Relaxed surfaces of LiMgPO4 (Pnma)

Miller indices refer to the conventional cell with roughly a = 10.1 Å, b = 5.9 Å, c = 4.7 Å. A slab's termination, or an adsorbate's site, needn't be the most stable one. Unless it was free, the lattice is the bulk crystal's, which may come from another functional.

A (010) slab (16 Li, 16 Mg, 64 O and 16 P atoms), relaxed in r2SCAN with the first 44 atoms held:
112
Lattice="9.3574 0 0 0 10.1183 0 0 0 26.1006" pbc="T T F"
O 1.207 1.016 11.578
P 2.73 0.954 11.578
O 5.886 1.016 11.578
P 7.409 0.954 11.578
Mg 0.084 2.807 11.578
Mg 4.763 2.807 11.578
O 3.738 4.576 11.578
O 8.416 4.576 11.578
P 4.288 6.013 11.578
P 8.967 6.013 11.578
O 1.132 6.075 11.578
O 5.811 6.075 11.578
Mg 2.255 7.866 11.578
Mg 6.934 7.866 11.578
O 3.28 9.635 11.578
O 7.959 9.635 11.578
O 3.373 1.677 12.796
O 8.052 1.677 12.796
O 3.645 6.737 12.796
O 8.324 6.737 12.796
Li 0 0 13.05
Li 4.679 0 13.05
Li 2.339 5.059 13.05
Li 7.018 5.059 13.05
O 1.034 3.382 13.305
O 5.712 3.382 13.305
O 1.306 8.441 13.305
O 5.984 8.441 13.305
O 1.398 0.484 14.523
O 6.077 0.484 14.523
Mg 2.423 2.252 14.523
Mg 7.102 2.252 14.523
O 3.547 4.043 14.523
O 8.225 4.043 14.523
P 0.391 4.105 14.523
P 5.069 4.105 14.523
O 0.941 5.543 14.523
O 5.62 5.543 14.523
Mg 4.595 7.311 14.523
Mg 9.273 7.311 14.523
O 3.472 9.102 14.523
O 8.15 9.102 14.523
P 1.949 9.164 14.523
P 6.627 9.164 14.523
Li 2.232 4.69 7.217
Li 0.108 9.749 7.217
O 5.6 3.174 7.443
O 6.097 8.233 7.443
O 0.997 3.207 7.46
O 1.343 8.266 7.46
O 1.54 0.42 8.425
O 0.799 5.479 8.425
O 6.318 0.464 8.469
O 3.435 3.937 8.517
P 4.99 4.048 8.51
O 5.379 5.524 8.469
O 8.262 8.997 8.517
P 6.706 9.107 8.51
O 8.164 3.893 8.632
P 0.308 4.009 8.582
O 3.533 8.952 8.632
P 2.032 9.068 8.582
Mg 6.91 2.302 8.748
Mg 4.787 7.361 8.748
Mg 2.297 2.243 8.772
Mg 0.043 7.303 8.772
O 1.005 3.447 9.881
O 5.613 3.472 9.856
O 1.334 8.506 9.881
O 6.084 8.531 9.856
Li 6.971 5.024 9.99
Li 4.726 10.083 9.99
Li 2.354 4.984 10.112
Li 9.343 10.044 10.112
O 3.362 1.676 10.355
O 8.045 1.683 10.363
O 3.652 6.742 10.363
O 8.335 6.735 10.355
O 1.012 3.38 15.747
O 5.71 3.378 15.738
O 1.328 8.44 15.747
O 5.987 8.437 15.738
Li 4.653 0.064 15.977
Li 7.044 5.123 15.977
Li 9.349 0.058 16.116
Li 2.347 5.117 16.116
O 3.325 1.616 16.214
O 7.96 1.583 16.249
O 3.737 6.642 16.249
O 8.372 6.675 16.214
Mg 4.603 2.805 17.319
Mg 7.094 7.864 17.319
Mg 9.27 2.77 17.361
Mg 2.427 7.829 17.361
P 2.638 1.037 17.516
O 1.135 1.162 17.471
P 9.059 6.096 17.516
O 1.205 6.221 17.471
P 7.317 1.033 17.592
O 5.765 1.122 17.572
O 8.568 4.627 17.635
P 4.379 6.092 17.592
O 5.932 6.181 17.572
O 3.129 9.686 17.635
O 3.98 4.618 17.686
O 7.717 9.677 17.686
O 3.338 1.811 18.64
O 7.899 1.953 18.647
O 8.359 6.87 18.64
O 3.798 7.012 18.647
Li 4.546 0.316 18.86
Li 7.15 5.376 18.86

A (010) slab (8 Li, 8 Mg, 32 O and 8 P atoms), relaxed in r2SCAN:
56
Lattice="4.6787 0 0 0 10.1183 0 0 0 26.1006" pbc="T T F"
Li 2.223 4.797 7.23
O 1.035 3.265 7.42
O 1.481 8.133 7.515
O 0.752 5.507 8.413
O 1.594 0.415 8.47
O 3.462 3.905 8.473
P 0.311 4.03 8.53
P 2.05 9.067 8.569
O 3.568 8.98 8.682
Mg 2.263 2.204 8.757
Mg 0.077 7.39 8.784
O 0.933 3.451 9.846
O 1.352 8.531 9.909
Li 0.019 10.081 9.908
Li 2.246 5.031 10.2
O 3.628 6.685 10.346
O 3.378 1.696 10.361
O 1.116 6.056 11.539
O 1.225 1.04 11.551
P 2.747 0.951 11.576
Mg 0.072 2.805 11.602
O 3.704 4.558 11.603
P 4.271 5.991 11.577
Mg 2.268 7.891 11.566
O 3.306 9.643 11.599
O 3.384 1.681 12.797
O 3.651 6.739 12.79
Li 0.037 10.113 12.975
Li 2.377 5.065 13.126
O 1.044 3.378 13.303
O 1.312 8.439 13.311
O 1.364 0.501 14.498
Mg 2.411 2.254 14.499
O 3.565 4.019 14.549
P 0.408 4.108 14.525
O 0.966 5.535 14.502
Mg 4.607 7.286 14.535
P 1.931 9.186 14.524
O 3.456 9.121 14.561
O 1.039 3.363 15.739
O 1.288 8.493 15.755
Li 4.586 0.028 15.901
Li 2.358 5.097 16.192
O 3.691 6.646 16.192
O 3.273 1.608 16.255
Mg 4.603 2.855 17.344
Mg 2.416 7.788 17.317
O 1.228 6.198 17.419
P 4.39 6.111 17.531
P 2.65 1.029 17.571
O 1.123 1.155 17.628
O 3.934 4.645 17.631
O 3.091 9.671 17.687
O 3.82 7.045 18.585
O 3.375 1.794 18.681
Li 4.563 0.262 18.87

A (010) slab (8 Li, 8 Mg, 32 O and 8 P atoms), relaxed in r2SCAN with the first 22 atoms held:
56
Lattice="4.6787 0 0 0 10.1183 0 0 0 25.8461" pbc="T T F"
O 1.207 1.016 11.578
P 2.73 0.954 11.578
Mg 0.084 2.807 11.578
O 3.738 4.576 11.578
P 4.288 6.013 11.578
O 1.132 6.075 11.578
Mg 2.255 7.866 11.578
O 3.28 9.635 11.578
O 3.373 1.677 12.796
O 3.645 6.737 12.796
Li 0 0 13.05
Li 2.339 5.059 13.05
O 1.034 3.382 13.305
O 1.306 8.441 13.305
O 1.398 0.484 14.523
Mg 2.423 2.252 14.523
O 3.547 4.043 14.523
P 0.391 4.105 14.523
O 0.941 5.543 14.523
Mg 4.595 7.311 14.523
O 3.472 9.102 14.523
P 1.949 9.164 14.523
Li 2.249 4.697 7.129
Li 0.09 9.756 7.129
O 1.034 3.205 7.38
O 1.305 8.264 7.38
O 1.582 0.431 8.29
O 0.757 5.49 8.29
O 3.469 3.882 8.409
O 3.549 8.941 8.409
P 0.314 4.017 8.467
P 2.025 9.077 8.467
Mg 2.262 2.24 8.783
Mg 0.078 7.299 8.783
O 0.935 3.471 9.795
O 1.404 8.531 9.795
O 3.354 1.659 10.317
Li 2.245 4.975 10.333
O 3.664 6.718 10.317
Li 0.094 10.034 10.333
O 1.036 3.361 15.699
O 1.303 8.42 15.699
O 3.353 1.619 16.172
O 3.666 6.678 16.172
Li 2.332 5.057 16.288
Li 0.008 10.116 16.288
O 1.143 1.152 17.405
Mg 4.634 2.764 17.417
O 1.196 6.211 17.405
Mg 2.384 7.823 17.417
P 2.659 1.026 17.489
O 3.937 4.607 17.496
P 4.359 6.085 17.489
O 3.081 9.666 17.496
O 3.269 1.864 18.592
O 3.75 6.923 18.592

A (101) slab (12 Li, 12 Mg, 48 O and 12 P atoms), relaxed in r2SCAN:
84
Lattice="5.8903 0 0 0 11.1476 0 0 0 27.06" pbc="T T F"
Li 3.155 10.82 7.439
O 3.107 3.414 7.647
O 5.661 3.516 7.639
Li 0.131 5.371 7.604
O 4.396 9.576 7.823
O 1.516 10.017 8.215
Mg 1.432 2.661 8.402
P 4.347 3.838 8.425
O 4.42 5.378 8.629
O 1.419 6.101 8.768
Mg 1.497 8.127 8.808
O 2.698 0.909 8.914
O 0.284 0.986 9
P 1.454 0.015 9.249
P 4.427 9.114 9.244
O 3.233 8.173 9.618
O 5.626 8.174 9.575
O 4.387 3.155 9.825
O 1.45 3.817 9.99
Mg 4.425 1.114 10.085
P 1.454 5.346 10.104
Mg 4.405 6.545 10.303
O 4.434 10.214 10.326
O 1.472 10.61 10.677
O 0.238 5.707 10.997
O 2.679 5.715 10.972
Li 2.965 3.603 11.368
Li 5.838 3.617 11.378
Li 2.991 9.2 11.44
Li 5.851 9.197 11.443
O 3.187 1.545 11.852
O 5.626 1.549 11.858
O 4.419 7.753 12.108
O 1.469 8.15 12.448
Mg 1.462 0.633 12.475
P 4.405 1.925 12.748
Mg 1.465 6.118 12.715
O 4.402 3.461 12.874
O 1.46 4.04 12.965
O 0.253 10.156 13.259
O 2.687 10.156 13.251
P 4.416 7.175 13.514
P 1.471 9.229 13.546
O 3.198 6.248 13.801
O 5.632 6.249 13.809
O 4.405 1.216 14.095
O 1.457 1.795 14.186
P 1.46 3.332 14.312
Mg 4.41 10.286 14.345
Mg 4.407 4.624 14.585
O 4.414 8.255 14.612
O 1.474 8.651 14.952
O 0.242 3.712 15.208
O 2.681 3.708 15.202
Li 0.046 7.205 15.62
Li 2.905 7.207 15.617
Li 2.893 1.64 15.682
Li 0.02 1.654 15.692
O 3.183 10.697 16.063
O 5.624 10.69 16.088
O 4.417 5.794 16.383
O 1.489 6.191 16.734
Mg 1.46 9.859 16.757
Mg 1.48 4.143 16.975
P 4.399 11.058 16.956
O 4.395 1.439 17.07
O 1.442 2.102 17.235
O 0.287 8.232 17.442
O 2.681 8.23 17.485
P 4.399 5.241 17.811
P 1.482 7.29 17.817
O 3.229 4.271 18.06
O 5.643 4.348 18.146
Mg 4.442 8.277 18.252
O 4.364 10.304 18.292
O 1.475 11.027 18.431
P 1.401 1.419 18.635
Mg 4.377 2.595 18.658
O 4.461 6.387 18.845
O 1.451 6.828 19.238
O 2.716 1.74 19.421
O 0.162 1.843 19.413
Li 3.076 11.033 19.456
Li 0.209 5.584 19.621

A (011) slab (12 Li, 12 Mg, 48 O and 12 P atoms), relaxed in r2SCAN with the first 34 atoms held:
84
Lattice="7.5224 0 0 0 10.1183 0 0 0 25.3108" pbc="T T F"
Li 4.612 0 10.824
O 6.516 1.016 10.794
O 2.755 4.043 10.794
Li 0.851 5.059 10.824
O 6.47 6.075 10.853
O 2.708 9.102 10.853
Mg 2.056 2.252 11.674
Mg 5.818 2.807 11.674
O 4.169 6.737 11.791
O 0.408 8.441 11.791
O 4 1.677 12.004
O 0.238 3.382 12.004
P 5.522 6.013 12.045
P 1.761 9.164 12.045
O 1.419 0.484 12.476
O 5.18 4.576 12.476
Li 6.919 0 12.655
Li 3.157 5.059 12.655
O 1.135 5.543 12.834
O 4.896 9.635 12.834
P 4.553 0.954 13.265
P 0.792 4.105 13.265
O 6.076 6.737 13.306
O 2.315 8.441 13.306
O 5.907 1.677 13.52
O 2.146 3.382 13.52
Mg 0.497 7.311 13.637
Mg 4.258 7.866 13.637
Li 1.702 0 14.487
O 3.606 1.016 14.458
O 7.367 4.043 14.458
Li 5.464 5.059 14.487
O 3.56 6.075 14.517
O 7.321 9.102 14.517
O 1.741 5.723 7.202
O 5.471 9.305 7.171
Li 7.096 8.533 7.276
O 7.132 6.88 8.147
O 3.238 8.433 8.182
O 6.956 1.813 8.381
Mg 4.979 2.093 8.421
Mg 1.225 3.058 8.435
O 3.21 3.256 8.408
P 0.875 5.993 8.363
P 4.568 9.16 8.356
O 4.148 0.473 8.89
O 0.274 4.626 8.92
Li 5.999 5.445 9.071
O 0.255 9.634 9.12
Li 2.269 9.848 9.137
O 4.082 5.535 9.206
P 7.465 0.942 9.579
P 3.734 4.124 9.608
O 5.226 8.472 9.616
O 1.479 6.652 9.666
O 1.324 1.623 9.861
O 5.092 3.402 9.898
Mg 3.388 7.289 9.902
Mg 7.164 7.852 10
Mg 2.912 2.793 15.311
Mg 6.688 2.23 15.409
O 4.984 8.461 15.413
O 1.23 6.682 15.45
O 1.074 1.593 15.645
O 4.849 3.413 15.695
P 2.611 6.001 15.731
P 6.342 9.183 15.702
O 5.993 0.476 16.105
Li 4.076 0.386 16.24
O 2.298 4.575 16.191
Li 0.285 4.789 16.174
O 5.927 5.532 16.421
O 2.279 9.685 16.391
P 1.679 0.933 16.948
O 3.12 6.872 16.93
Mg 5.096 7.153 16.89
Mg 1.328 8.117 16.876
O 6.866 8.315 16.903
P 5.508 4.101 16.955
O 6.838 3.374 17.129
O 2.944 1.821 17.164
Li 2.979 3.474 18.035
O 0.813 0.664 18.109
O 4.605 4.246 18.14

A (201) slab (12 Li, 12 Mg, 48 O and 12 P atoms), relaxed in r2SCAN with the first 36 atoms held:
84
Lattice="5.8903 0 0 0 13.7819 0 0 0 24.9077" pbc="T T F"
O 1.473 1.566 10.54
Mg 4.418 3.299 10.486
O 1.473 8.406 10.595
Li 0 0 10.736
Li 2.945 0 10.736
O 4.418 5.376 10.878
O 4.418 12.216 10.933
Mg 1.473 10.483 10.986
O 1.473 5.897 11.099
O 1.473 12.477 11.435
P 1.473 7.326 11.671
O 3.2 10.26 12.074
O 5.636 10.26 12.074
P 4.418 11.228 12.093
O 3.2 3.185 12.274
O 5.636 3.185 12.274
Mg 4.418 8.487 12.327
Li 0 5.303 12.454
Li 2.945 5.303 12.454
Mg 1.473 2.118 12.581
O 0.255 7.421 12.634
O 2.691 7.421 12.634
O 0.255 0.345 12.834
O 2.691 0.345 12.834
P 1.473 13.159 12.815
P 4.418 3.279 13.237
O 4.418 11.91 13.473
O 4.418 4.708 13.809
Mg 4.418 0.122 13.921
O 1.473 5.229 14.03
O 1.473 12.171 13.975
Li 0 10.605 14.171
Li 2.945 10.605 14.171
O 4.418 2.2 14.313
Mg 1.473 7.306 14.421
O 4.418 9.04 14.368
O 1.473 11.539 7.107
O 4.418 1.512 7.404
Li 3.027 2.697 7.435
Li 5.809 2.697 7.435
O 1.473 8.975 7.649
Mg 1.473 13.353 7.789
O 1.473 1.689 7.96
P 1.473 10.402 8.131
P 4.418 0.547 8.594
O 3.225 13.346 8.575
O 5.611 13.346 8.575
O 3.154 6.253 8.813
O 5.682 6.253 8.813
Li 0.152 8.316 9.107
Li 2.793 8.316 9.107
O 0.238 10.568 9.1
O 2.707 10.568 9.1
Mg 4.418 11.553 9.103
O 0.252 3.433 9.22
O 2.694 3.433 9.22
P 1.473 2.479 9.336
Mg 1.473 5.349 9.289
P 4.418 6.39 9.704
O 4.418 1.273 9.937
O 4.418 7.86 10.211
O 1.473 2.716 14.527
O 1.473 9.351 14.781
P 1.473 4.157 15.16
O 3.221 7.071 15.458
O 5.615 7.071 15.458
P 4.418 8.055 15.575
O 3.177 0.002 15.688
O 5.658 0.002 15.688
Mg 4.418 5.364 15.698
Li 3.106 2.266 15.921
Li 5.73 2.266 15.921
Mg 1.473 12.691 15.91
O 0.191 4.221 16.004
O 2.754 4.221 16.004
P 1.473 9.977 16.221
O 0.272 11.019 16.17
O 2.673 11.019 16.17
P 4.418 0.095 16.684
O 4.418 8.85 16.858
Mg 4.418 10.786 17.095
O 4.418 1.517 17.203
O 1.473 9.085 17.387
O 4.418 12.718 17.651
